Relaxed crystal structures

CoSb3 (Im-3), no spin, relaxed in r2SCAN+rVV10:
{"group": "Im-3", "cell": {"a": 9.02}, "sites": [["Co", "8c", 0.25, 0.25, 0.25], ["Sb", "24g", 0, 0.3338, 0.1586]]}
